Relaxed structures: amorphous Sb25Sn15Ag10Se50

A learned potential made each cell by melting and quenching, and DFT then relaxed it at 0 K.

A cell of the glass, with its volume free (Ag10Sb24Se49Sn15), relaxed in r2SCAN+rVV10:
98
Lattice="13.9918 0 0 0 13.9918 0 0 0 13.9918" pbc="T T T"
Se 10.497 0.091 0.16
Sn 2.376 5.935 0.23
Ag 13.178 13.963 0.159
Sn 2.206 12.989 0.659
Sb 7.742 11.964 0.811
Se 11.808 10.11 1.031
Sb 5.541 10.064 1.137
Se 7.34 2.13 1.2
Se 1.509 8.475 1.494
Se 4.439 0.095 1.618
Ag 8.361 9.25 1.815
Se 7.272 5.884 1.927
Sb 5.376 4.028 2.131
Se 1.429 3.717 2.182
Se 12.144 6.119 2.226
Se 0.118 0.213 2.595
Se 3.977 6.432 2.67
Sb 12.858 2.494 2.942
Sn 9.238 3.702 2.935
Sn 2.772 10.56 2.903
Ag 3.147 1.983 2.987
Ag 6.033 8.24 3.106
Sb 13.227 8.404 3.119
Sn 7.602 13.744 3.15
Sn 11.934 12.443 3.548
Se 10.508 1.113 3.554
Se 9.117 11.229 3.763
Sb 4.823 12.781 3.895
Sn 2.043 5.398 4.038
Sb 9.563 7.567 3.968
Se 0.462 11.08 4.372
Ag 5.07 3.179 4.969
Se 7.598 3.008 5.119
Se 0.22 6.862 5.07
Se 3.464 8.959 5.12
Se 10.438 5.354 5.195
Se 11.361 8.984 5.212
Se 3.899 0.752 5.318
Se 7.355 7.8 5.345
Se 13.451 2.725 5.464
Sb 0.684 0.371 5.844
Se 2.977 4.229 6.077
Sb 7.906 11.062 6.057
Sn 10.75 1.304 6.243
Se 12.294 13.039 6.321
Se 8.207 13.716 6.392
Sb 1.04 9.621 6.501
Sb 8.236 4.934 6.791
Sb 4.557 10.734 6.757
Ag 11.654 7.119 6.989
Sb 3.907 6.672 7.618
Se 2.309 11.68 7.64
Se 9.691 9.931 7.734
Ag 7.523 8.277 7.995
Se 0.878 1.327 8.293
Sb 3.499 2.048 8.262
Se 9.946 3.579 8.338
Se 6.16 3.516 8.457
Se 1.534 7.011 8.691
Se 4.956 8.948 8.702
Se 13.344 10.33 8.804
Sn 7.704 0.117 8.997
Se 6.588 11.693 9.174
Se 11.999 6.68 9.434
Sn 12.974 12.966 9.424
Sn 0.357 4.541 9.478
Se 4.35 0.164 9.887
Se 10.121 12.985 9.889
Sb 5.02 5.295 9.976
Se 7.9 6.743 10.084
Sb 8.831 10.625 10.093
Se 2.907 3.628 10.318
Sb 9.921 5.195 10.386
Sn 2.131 9.288 10.369
Ag 7.217 2.42 10.593
Sn 11.869 9.115 10.627
Se 12.183 2.024 10.746
Sb 2.024 13.43 10.898
Ag 5.504 11.45 11.582
Sn 9.76 1.106 11.806
Se 3.616 7.608 12.13
Se 0.034 8.404 12.103
Se 13.07 12.247 12.13
Se 0.154 4.94 12.278
Se 3.035 11.492 12.341
Sb 5.889 8.723 12.621
Se 7.188 13.3 12.582
Se 1.998 1.105 12.913
Sb 5.861 1.675 12.943
Ag 8.349 3.439 12.879
Sb 13.072 2.719 13.028
Sn 10.475 11.551 13.1
Sb 7.272 6.11 13.223
Se 4.694 4.335 13.64
Sb 11.554 6.428 13.715
Se 9.261 7.827 13.692
Sb 0.181 10.367 13.863
Se 10.71 3.926 13.969

A cell of the glass, with its volume free (Ag10Sb26Se51Sn15), relaxed in r2SCAN+rVV10:
102
Lattice="14.2259 0 0 0 14.2259 0 0 0 14.2259" pbc="T T T"
Se 5.668 1.101 0.114
Se 9.187 2.726 0.155
Se 12.265 4.556 0.168
Se 13.659 8.172 0.294
Se 2.285 10.018 0.332
Se 13.858 1.384 1.048
Se 12.026 12.057 0.992
Se 6.589 5.826 1.387
Sb 10.115 5.253 1.544
Ag 7.72 11.247 1.547
Sn 1.427 13.654 1.592
Se 1.597 5.297 1.858
Sb 7.222 8.347 1.883
Sb 11.528 9.131 2
Se 8.386 13.884 2.297
Se 5.204 11.492 2.417
Sb 8.199 2.255 2.525
Ag 1.666 11.079 2.642
Sn 3.988 4.474 2.768
Sb 4.581 8.975 2.833
Se 3.048 1.144 2.891
Sn 13.566 4.378 3.047
Ag 13.483 12.614 3.099
Se 11.803 6.668 3.255
Se 10.623 2.392 3.503
Se 13.619 9.768 3.543
Se 9.575 10.766 3.485
Sb 10.518 13.3 3.646
Sb 8.068 7.492 4.534
Sb 1.135 1.724 4.644
Se 7.473 5.04 4.801
Sb 1.576 7.453 4.839
Sn 4.492 12.808 4.895
Se 3.853 6.146 4.963
Se 2.658 10.364 4.994
Se 6.471 0.705 5.125
Se 0.209 13.532 5.302
Sb 5.613 8.658 5.537
Ag 10.038 9.113 5.452
Sb 4.931 2.749 5.584
Se 0.313 5.173 5.672
Sb 12.689 10.761 5.793
Se 6.593 11.143 5.948
Se 9.787 13.778 6.145
Sn 9.944 2.369 6.154
Sb 12.071 5.756 6.239
Se 2.75 1.826 6.696
Se 12.698 2.328 6.735
Se 12.017 8.314 6.893
Sb 1.125 10.653 7.071
Ag 7.182 5.688 7.282
Se 1.15 8.055 7.406
Sb 12.367 14.078 7.428
Se 6.275 3.024 7.83
Sn 7.024 0.313 7.93
Se 4.462 13.395 8.006
Sn 9.065 9.812 8.077
Sb 4.01 7.819 8.417
Sb 5.35 11.006 8.398
Se 3.254 5.258 8.469
Se 11.401 11.059 8.812
Se 12.347 5.527 8.9
Sn 9.625 5.614 8.856
Se 0.643 14.149 8.95
Se 10.361 0.689 9.189
Se 6.407 7.136 9.273
Ag 13.041 3.106 9.542
Se 7.599 11.517 9.646
Ag 1.147 11.759 9.833
Sn 1.539 3.853 9.932
Sn 5.357 4.467 10.039
Se 9.358 8.027 10.18
Sb 11.916 8.749 10.328
Ag 3.189 13.872 10.301
Se 3.526 2.199 10.845
Se 0.598 9.439 10.903
Se 3.757 11.275 10.926
Se 7.642 1.138 11.024
Sn 10.262 12.5 10.953
Sb 0.09 1.209 11.117
Sb 11.013 2.253 11.213
Se 9.426 4.349 11.199
Sb 3.256 8.67 11.292
Ag 7.559 10.139 11.942
Se 12.834 13.413 11.914
Se 0.657 5.205 12.085
Se 11.269 10.133 12.433
Sb 6.297 13.575 12.407
Sn 7.072 3.068 12.777
Sn 12.01 6.738 12.831
Se 4.191 5.188 12.864
Sb 6.542 6.346 13.039
Se 5.656 8.819 13.062
Sb 14.025 10.49 13.278
Se 2.342 13.63 13.308
Se 8.321 12.296 13.395
Sb 2.219 6.838 13.468
Sn 3.185 1.981 13.572
Sn 4.239 11.635 13.786
Ag 0.878 3.463 14.126
Sb 11.783 0.196 14.16
Se 9.732 7.309 14.196

A cell of the glass, with its volume free (Ag10Sb24Se49Sn15), relaxed in r2SCAN+rVV10:
98
Lattice="13.9972 0 0 0 13.9972 0 0 0 13.9972" pbc="T T T"
Ag 7.747 3.42 0.286
Sn 3.615 9.908 0.538
Se 3.525 1.252 0.583
Se 10.792 6.026 0.746
Sb 0.526 12.296 0.749
Sb 9.162 0.205 1.19
Se 6.757 7.683 1.25
Se 6.687 1.145 1.417
Ag 2.173 7.477 1.454
Se 0.478 5.329 1.66
Ag 9.266 8.085 1.72
Se 13.532 8.688 2.061
Se 0.642 1.527 2.236
Se 8.665 11.855 2.247
Sb 9.496 4.393 2.307
Sb 6.636 5.074 2.372
Sb 11.698 10.62 2.362
Se 2.575 12.254 2.365
Sb 12.266 2.714 2.584
Sb 2.302 3.557 2.688
Ag 1.601 9.854 3.077
Sb 5.407 8.64 3.347
Se 11.672 0.318 3.366
Se 3.748 6.633 3.428
Sn 12.027 6.831 3.562
Se 10.385 8.98 3.963
Se 3.715 1.549 4.281
Ag 8.503 6.032 4.298
Ag 6.442 0.802 4.443
Se 5.59 12.298 4.52
Sn 9.299 0.58 4.617
Se 6.97 3.416 4.597
Se 13.612 11.81 4.829
Sn 1.891 13.479 4.758
Se 1.432 4.417 5.001
Se 6.791 7.713 5.329
Se 2.921 9.711 5.339
Sb 7.593 10.772 5.457
Se 13.82 7.634 5.629
Sn 2.639 6.951 5.993
Se 0.245 1.228 6.063
Sb 11.734 3.774 6.15
Se 9.625 12.37 6.106
Se 10.181 5.899 6.306
Sb 3.192 2.904 6.454
Sb 5.569 4.69 6.468
Sb 3.892 12.242 6.608
Sb 0.597 10.148 6.668
Se 10.162 1.842 6.789
Sn 12.742 13.279 7.121
Sn 7.15 0.846 7.332
Se 4.497 0.557 7.927
Se 6.742 10.763 7.926
Sb 12.894 7.346 8.121
Sn 4.982 8.581 8.107
Se 11.822 9.842 8.103
Se 1.187 12.409 8.278
Se 6.891 3.383 8.375
Se 0.653 4.624 8.463
Ag 8.712 5.257 8.461
Sn 1.447 1.249 8.642
Sb 8.85 8.431 8.81
Se 3.953 5.451 9.038
Sb 12.212 3.896 9.075
Se 1.041 8.407 9.147
Sn 10.099 12.698 9.111
Se 6.749 7.167 9.524
Se 7.918 0.215 9.794
Se 12.697 1.457 9.76
Sn 4.681 3.125 10.165
Se 10.236 6.646 10.221
Ag 10.076 1.582 10.276
Sb 1.705 6.04 10.487
Se 3.914 9.685 10.498
Se 9.205 10.345 10.669
Sn 5.082 12.144 10.686
Sb 11.861 9.893 10.859
Ag 0.832 12.093 10.868
Se 2.89 13.817 11.138
Se 12.292 12.342 11.331
Se 13.19 6.424 11.948
Se 1.994 3.627 12.082
Se 6.085 4.205 12.277
Se 9.867 3.133 12.498
Sb 5.286 8.548 12.48
Sn 9.008 5.863 12.589
Se 8.979 13.207 12.786
Se 3.214 7.06 13.01
Se 1.447 10.524 13.008
Sb 5.553 0.561 13.107
Sb 1.413 0.633 13.156
Sn 13.806 4.398 13.345
Ag 0.033 8.348 13.422
Se 5.393 11.943 13.431
Sb 12.051 2.135 13.646
Sb 8.449 10.833 13.779
Sn 3.991 4.535 13.89
Se 10.85 9.723 13.976

A cell of the glass, with its volume free (Ag10Sb26Se51Sn15), relaxed in r2SCAN+rVV10:
102
Lattice="14.2909 0 0 0 14.2909 0 0 0 14.2909" pbc="T T T"
Se 6.13 1.542 0.019
Ag 0.828 3.546 0.183
Sn 8.951 12.143 0.221
Se 12.521 2.896 0.818
Se 5.827 9.19 0.804
Se 1.882 9.816 0.752
Sn 10.452 4.68 0.994
Sb 10.189 8.496 0.995
Se 4.129 12.815 0.992
Se 3.145 2.651 1.236
Se 12.52 9.573 1.48
Se 0.564 13.576 1.496
Se 3.366 6.553 1.593
Se 9.321 0.835 1.702
Se 6.913 4.998 1.801
Sn 0.719 5.615 2.226
Sb 6.495 11.318 2.22
Ag 1.212 1.825 2.632
Se 9.187 10.663 2.577
Ag 8.669 3.131 2.929
Sb 4.678 4.68 3.14
Se 12.268 5.722 3.099
Sn 2.369 11.911 3.128
Sn 12.749 13.265 3.166
Sb 5.636 0.462 3.376
Ag 3.814 8.429 3.463
Ag 10.003 13.184 3.51
Sn 11.657 2.975 3.739
Sb 7.701 6.999 3.694
Se 1.025 8.047 3.768
Sn 12.844 9.307 4.214
Se 5.061 10.546 4.17
Se 13.694 1.234 4.334
Se 1.756 4.551 4.549
Se 6.449 2.586 4.569
Se 3.381 14.242 4.603
Se 14.074 11.608 4.767
Se 7.544 13.416 4.775
Se 5.409 6.57 4.878
Se 8.991 5.121 4.961
Sn 11.383 6.416 5.591
Se 8.717 8.721 5.718
Sb 0.623 6.551 5.933
Se 9.837 1.563 6.035
Sn 1.863 1.948 5.987
Se 10.689 11.954 5.993
Se 12.517 3.98 6.345
Sb 7.401 0.91 6.727
Se 4.257 3.07 7.106
Sb 8.403 11.344 7.09
Sb 2.924 11.597 7.094
Sb 3.088 6.966 7.288
Se 0.468 9.478 7.426
Sb 10.332 3.555 7.639
Se 5.245 12.803 7.558
Se 1.455 13.658 7.707
Sn 11.316 13.894 7.873
Ag 3.917 0.704 8.132
Sb 8.711 7.571 8.054
Sb 12.13 9.855 8.085
Se 6.224 7.802 8.632
Se 8.666 13.532 8.742
Sb 0.635 3.008 8.823
Sb 3.079 4.571 8.865
Se 13.703 6.298 9.199
Se 9.357 9.886 9.174
Se 7.346 3.713 9.314
Sb 1.536 8.136 9.42
Se 3.182 10.616 9.536
Sn 5.857 11.316 9.711
Se 12.418 11.897 9.684
Se 11.175 2.297 9.802
Ag 0.748 12.207 9.918
Sb 5.974 1.526 10.156
Sb 12.154 8.006 10.319
Sb 2.067 1.09 10.454
Sn 5.734 5.893 10.472
Sn 9.587 4.244 10.791
Sb 13.797 3.935 11.299
Ag 9.962 6.887 11.401
Se 4.037 2.744 11.477
Se 5.356 13.176 11.728
Se 13.749 9.199 12.003
Se 4.083 7.975 12.067
Ag 11.677 11.043 12.057
Sb 7.487 0.448 12.39
Se 0.305 1.608 12.375
Se 1.688 12.576 12.361
Se 7.586 6.697 12.492
Sb 6.506 9.06 12.532
Se 1.297 5.515 12.56
Se 8.817 3.267 13.065
Se 9.545 9.76 13.108
Sn 3.92 5.614 13.437
Sb 3.605 11.034 13.417
Ag 6.325 4.273 13.567
Se 11.546 6.496 13.618
Sb 3.701 0.809 13.697
Sb 10.821 1.166 13.903
Se 11.479 12.832 14.068
Sn 14.009 7.538 14.197
Sb 0.046 11.575 14.15

A cell of the glass, with its volume free (Ag10Sb24Se49Sn15), relaxed in r2SCAN+rVV10:
98
Lattice="14.0707 0 0 0 14.0707 0 0 0 14.0707" pbc="T T T"
Sn 9.448 1.857 0.207
Sb 3.27 2.742 0.169
Sb 12.847 4.309 0.272
Se 12.316 1.662 0.366
Sn 7.026 4.79 0.488
Se 5.913 1.781 0.677
Se 13.814 12.259 0.805
Sb 2.377 10.876 1.226
Sb 7.13 11.903 1.161
Se 9.45 13.402 1.291
Sn 11.764 9.382 1.403
Se 4.951 9.864 1.482
Sb 2.391 6.168 2.136
Sb 5.095 13.82 2.092
Se 9.98 7.434 2.266
Se 1.01 4.032 2.643
Sn 12.535 14.052 2.626
Se 9.158 2.908 2.734
Sn 7.191 7.932 2.718
Se 0.87 8.143 2.859
Se 1.212 0.613 3.228
Se 6.446 5.179 3.175
Sn 11.402 4.371 3.284
Se 7.389 10.913 3.583
Se 11.334 11.042 3.561
Se 3.088 11.441 3.805
Sb 9.419 0.707 4.216
Se 6.816 0.502 4.317
Sb 4.227 5.676 4.471
Se 4.638 8.304 4.482
Se 12.423 2.36 4.683
Sb 10.987 7.77 4.684
Sn 0.822 12.583 4.866
Sb 1.013 2.674 4.994
Sb 2.177 9.069 4.957
Ag 13.309 10.337 5.077
Se 4.027 2.716 5.24
Sb 9.397 11.54 5.269
Se 9.974 5.408 5.398
Ag 6.726 12.612 6.041
Sb 8.718 8.849 6.072
Se 13.821 5.794 6.421
Se 9.324 1.946 6.548
Ag 5.87 9.629 6.52
Ag 5.871 1.335 6.69
Se 11.849 13.125 6.7
Se 1.469 14.035 7.026
Se 3.191 6.198 7.298
Se 3.192 10.555 7.26
Sb 3.9 13.065 7.332
Se 6.434 4.698 7.401
Se 13.315 9.483 7.513
Sb 11.742 1.881 7.579
Sn 11.544 5.009 7.56
Sb 4.011 3.612 7.688
Sn 5.698 7.216 8.011
Se 6.967 11.354 8.269
Ag 9.308 10.145 8.534
Sb 13.143 11.904 8.544
Sb 10.857 7.763 8.577
Se 0.804 3.36 8.806
Sn 0.878 6.041 8.81
Se 6.761 1.399 9.114
Ag 1.321 9.546 9.065
Sn 8.48 3.598 9.161
Sb 8.82 13.816 9.187
Sb 4.688 10.389 9.936
Se 4.084 12.982 9.932
Sb 1.995 1.371 10.019
Se 10.578 1.581 10.003
Se 11.08 11.339 10.075
Se 8.875 6.958 10.185
Se 5.119 7.132 10.588
Ag 2.449 7.357 10.614
Se 12.527 7.475 10.652
Ag 1.348 12.209 10.732
Sn 4.869 4.415 10.883
Ag 8.254 9.241 11.2
Se 0.046 0.27 11.341
Se 2.351 9.948 11.416
Se 7.378 3.979 11.621
Se 8.192 13.235 11.687
Sn 12.756 9.978 11.937
Se 3.826 1.654 11.962
Se 6.245 10.598 12.111
Ag 7.116 1.458 12.341
Se 11.104 4.254 12.354
Sb 10.642 6.811 12.369
Se 0.985 4.067 12.781
Sn 10.665 12.851 12.794
Sb 1.583 6.601 13.094
Se 10.286 10.116 13.238
Sb 5.075 8.553 13.293
Se 4.454 5.079 13.587
Se 13.21 7.327 13.863
Sn 0.993 0.386 13.959
Se 7.387 7.502 13.951
Se 3.426 12.901 14.048

A cell of the glass, with its volume free (Ag10Sb26Se51Sn15), relaxed in r2SCAN+rVV10:
102
Lattice="14.2092 0 0 0 14.2092 0 0 0 14.2092" pbc="T T T"
Se 12.428 2.12 0.013
Sb 0.176 7.877 0.149
Sn 11.007 13.995 0.208
Se 4.689 4.615 0.332
Se 4.079 12.28 0.309
Se 4.193 8.794 0.463
Sn 6.978 2.92 0.843
Se 8.665 11.087 0.803
Sb 1.366 11.779 0.862
Ag 10.483 3.594 1.071
Sb 5.822 6.795 1.239
Sb 11.966 6.198 1.251
Se 13.336 9.976 1.307
Ag 6.342 10.073 1.277
Se 0.911 4.26 1.371
Se 1.816 0.897 1.5
Sb 7.164 13.364 1.63
Se 5.192 1.118 1.912
Sb 10.473 8.607 1.885
Se 9.145 0.862 1.972
Sb 13.803 1.902 2.256
Se 12.569 13.391 2.507
Sn 3.207 3.191 2.587
Sb 0.202 6.411 2.667
Sb 2.729 9.841 2.691
Se 8.664 7.199 3.129
Se 6.995 4.031 3.333
Se 4.829 6.965 3.593
Se 4.994 10.845 3.585
Se 10.929 3.759 3.749
Ag 13.938 9.508 3.774
Ag 6.836 8.834 3.901
Se 11.25 9.666 4.307
Sb 9.15 11.318 4.278
Ag 2.287 7.618 4.354
Se 1.415 11.729 4.444
Sn 3.81 13.403 4.436
Sb 10.818 13.836 4.376
Ag 5.809 1.738 4.471
Se 2.094 1.502 4.871
Sb 8.748 2.867 4.864
Se 6.882 13.49 5.008
Se 2.872 4.995 5.331
Sb 10.454 6.373 5.289
Ag 0.078 0.294 5.811
Sn 12.672 2.734 5.773
Se 0.169 8.512 6.144
Sn 5.499 5.407 6.221
Se 13.14 5.399 6.3
Se 12.43 12.871 6.299
Sb 5.999 10.028 6.38
Se 8.727 4.884 6.534
Se 3.563 8.938 6.657
Se 5.401 2.681 6.876
Sb 2.779 2.876 6.935
Sb 1.575 10.721 6.865
Se 9.053 11.222 6.952
Sn 11.988 9.708 7.13
Sb 8.334 13.772 7.109
Se 3.343 13.173 7.175
Se 11.013 2.38 7.759
Se 10.455 7.567 7.757
Sn 1.959 6.339 7.954
Se 6.91 8.511 8.51
Sb 4.922 11.68 8.55
Sn 11.599 14.105 8.642
Sb 12.381 5.348 8.802
Se 0.161 0.339 8.959
Se 4.477 5.528 8.999
Se 6.739 13.451 9.121
Se 0.554 4.256 9.314
Ag 8.208 10.42 9.632
Sn 3.664 1.538 9.81
Sn 8.184 2.213 9.813
Se 12.623 11.012 9.898
Se 8.592 4.982 10.137
Se 13.178 7.54 10.132
Ag 9.129 7.741 10.141
Sb 4.826 7.881 10.062
Sb 1.498 8.196 10.281
Sb 0.737 12.16 10.586
Se 3.664 13.25 11.042
Se 9.434 12.108 11.099
Sb 13.855 1.62 11.217
Se 5.766 2.369 11.242
Se 9.903 1.869 11.846
Se 2.061 2.423 11.977
Sn 10.569 4.44 11.992
Sn 0.619 4.824 12.003
Se 6.59 7.607 11.986
Se 2.539 6.667 12.118
Sb 6.887 4.977 12.231
Sb 11.408 10.808 12.219
Se 10.295 8.493 12.329
Sn 4.069 10.578 12.382
Se 13.933 13.573 12.534
Ag 12.411 6.754 12.644
Sn 7.391 11.241 12.638
Se 1.324 10.374 12.743
Se 7.023 13.94 13.225
Sb 4.423 0.402 13.274
Se 8.932 5.382 14.004
